Relaxed surfaces of CsLiO (Pnma)

Miller indices refer to the conventional cell with roughly a = 6.9 Å, b = 3.6 Å, c = 9.4 Å. A slab's termination, or an adsorbate's site, needn't be the most stable one. Unless it was free, the lattice is the bulk crystal's, which may come from another functional.

A (001) slab (8 Cs, 8 Li and 8 O atoms), relaxed in r2SCAN+rVV10:
24
Lattice="3.5899 0 0 0 6.8019 0 0 0 33.8638" pbc="T T F"
Cs 2.692 0.288 8.38
Li 0.897 4.114 9.744
O 0.897 2.134 9.801
Li 2.692 2.832 9.921
O 2.692 4.745 10.075
Cs 0.897 6.618 11.662
Cs 0.897 3.207 12.889
O 2.692 1.198 14.318
Li 0.897 0.616 14.623
Li 2.692 6.093 14.603
O 0.897 5.508 14.872
Cs 2.692 3.46 16.23
Cs 2.692 0.059 17.634
O 0.897 2.107 18.991
Li 0.897 4.017 19.241
Li 2.692 2.692 19.26
O 2.692 4.599 19.545
Cs 0.897 6.608 20.975
Cs 0.897 3.217 22.202
O 2.692 1.344 23.789
Li 2.692 6.233 23.943
Li 0.897 0.713 24.12
O 0.897 5.535 24.063
Cs 2.692 3.689 25.484

A (103) slab (32 Cs, 32 Li and 32 O atoms), relaxed in r2SCAN+rVV10 with the first 48 atoms held:
96
Lattice="7.1797 0 0 0 22.4806 0 0 0 26.6097" pbc="T T F"
O 0.897 4.072 11.044
O 4.487 4.072 11.044
Li 2.692 4.465 11.581
Li 6.282 4.465 11.581
Li 2.692 15.691 11.612
Li 6.282 15.691 11.612
O 0.897 15.027 11.661
O 4.487 15.027 11.661
Cs 2.692 8.897 11.812
Cs 6.282 8.897 11.812
Cs 0.897 20.049 11.771
Cs 4.487 20.049 11.771
Cs 0.897 1.235 11.944
Cs 4.487 1.235 11.944
Cs 2.692 12.564 11.985
Cs 6.282 12.564 11.985
Li 0.897 16.922 12.144
Li 4.487 16.922 12.144
O 2.692 17.585 12.095
O 6.282 17.585 12.095
Li 0.897 5.668 12.174
Li 4.487 5.668 12.174
O 2.692 6.06 12.712
O 6.282 6.06 12.712
O 0.897 10.246 13.898
O 4.487 10.246 13.898
Li 2.692 10.639 14.436
Li 6.282 10.639 14.436
O 0.897 21.202 14.515
O 4.487 21.202 14.515
Li 2.692 21.865 14.466
Li 6.282 21.865 14.466
Cs 0.897 3.743 14.625
Cs 4.487 3.743 14.625
Cs 2.692 15.071 14.666
Cs 6.282 15.071 14.666
Cs 0.897 7.41 14.798
Cs 4.487 7.41 14.798
Cs 2.692 18.738 14.839
Cs 6.282 18.738 14.839
O 2.692 1.279 14.949
O 6.282 1.279 14.949
Li 0.897 0.615 14.998
Li 4.487 0.615 14.998
Li 0.897 11.842 15.028
Li 4.487 11.842 15.028
O 2.692 12.234 15.566
O 6.282 12.234 15.566
Li 2.703 9.642 8.77
Li 6.293 9.647 8.772
Li 2.688 20.942 8.792
Li 6.278 20.945 8.793
Cs 0.904 13.719 8.886
Cs 4.494 13.718 8.885
O 0.893 20.226 8.895
O 4.483 20.226 8.895
Cs 2.69 2.765 8.961
Cs 6.28 2.771 8.964
Cs 2.71 6.674 9.045
Cs 6.3 6.685 9.025
Cs 2.69 18.027 9.029
Cs 6.279 18.032 9.02
O 0.908 8.891 9.111
O 4.499 8.891 9.111
Li 0.909 10.781 9.322
Li 4.497 10.781 9.322
O 2.703 11.515 9.328
O 6.293 11.516 9.328
Li 0.893 22.095 9.356
Li 4.483 22.095 9.356
O 2.688 0.194 9.726
O 6.278 0.195 9.725
O 0.902 16.111 16.885
O 4.492 16.113 16.884
O 0.887 4.79 17.281
O 4.476 4.791 17.282
Li 2.683 5.526 17.288
Li 6.27 5.525 17.288
Li 2.697 16.692 17.253
Li 6.286 16.692 17.253
O 2.681 7.415 17.499
O 6.271 7.415 17.499
Cs 0.88 9.622 17.585
Cs 4.47 9.633 17.565
Cs 0.9 13.535 17.646
Cs 4.49 13.542 17.648
Cs 0.9 20.755 17.59
Cs 4.49 20.76 17.581
Cs 2.686 2.588 17.725
Cs 6.276 2.587 17.724
O 2.697 18.561 17.715
O 6.287 18.561 17.715
Li 0.886 6.659 17.838
Li 4.476 6.664 17.84
Li 0.902 17.842 17.817
Li 4.492 17.845 17.818

A (101) slab (8 Cs, 8 Li and 8 O atoms), relaxed in r2SCAN+rVV10 with the first 12 atoms held:
24
Lattice="3.5899 0 0 0 11.6295 0 0 0 25.5428" pbc="T T F"
Li 0.897 8.057 10.547
Li 0.897 2.215 10.566
O 2.692 8.659 10.83
O 2.692 2.293 11.227
Cs 2.692 5.206 11.836
Cs 0.897 10.964 11.757
Cs 0.897 2.445 13.707
Cs 2.692 8.316 13.786
O 0.897 5.358 14.316
O 0.897 10.622 14.713
Li 2.692 5.436 14.977
Li 2.692 11.224 14.996
Cs 2.694 4.494 8.274
Cs 2.692 10.478 8.276
O 0.897 0.952 9.085
O 0.898 6.453 9.388
Li 2.692 1.403 9.551
Li 2.693 7.206 9.552
Li 0.897 0.445 15.991
Li 0.898 6.248 15.992
O 2.692 1.198 16.154
O 2.693 6.699 16.458
Cs 0.896 3.157 17.268
Cs 0.898 8.802 17.267

A (001) slab (12 Cs, 12 Li and 12 O atoms), relaxed in r2SCAN+rVV10 with the first 14 atoms held:
36
Lattice="3.5899 0 0 0 6.8019 0 0 0 43.2966" pbc="T T F"
Cs 2.692 3.45 16.241
Cs 2.692 0.049 17.623
O 0.897 2.149 18.95
Li 2.692 2.731 19.273
Li 0.897 4.071 19.307
O 2.692 4.653 19.63
Cs 0.897 6.753 20.957
Cs 0.897 3.352 22.339
O 2.692 1.252 23.667
Li 0.897 0.67 23.99
Li 2.692 6.132 24.023
O 0.897 5.55 24.346
Cs 2.692 3.45 25.674
Cs 2.692 0.049 27.056
Cs 2.692 0.297 8.384
O 0.897 2.143 9.803
Li 0.897 4.125 9.757
Li 2.692 2.841 9.924
O 2.692 4.754 10.086
Cs 0.897 6.635 11.666
Cs 0.897 3.224 12.9
O 2.692 1.205 14.316
Li 0.897 0.624 14.622
Li 2.692 6.098 14.61
O 0.897 5.52 14.888
O 0.897 2.119 28.408
Li 2.692 2.697 28.687
Li 0.897 4.025 28.674
O 2.692 4.606 28.981
Cs 0.897 6.625 30.397
Cs 0.897 3.234 31.63
O 2.692 1.353 33.21
Li 2.692 6.242 33.373
Li 0.897 0.724 33.54
O 0.897 5.544 33.493
Cs 2.692 3.698 34.912
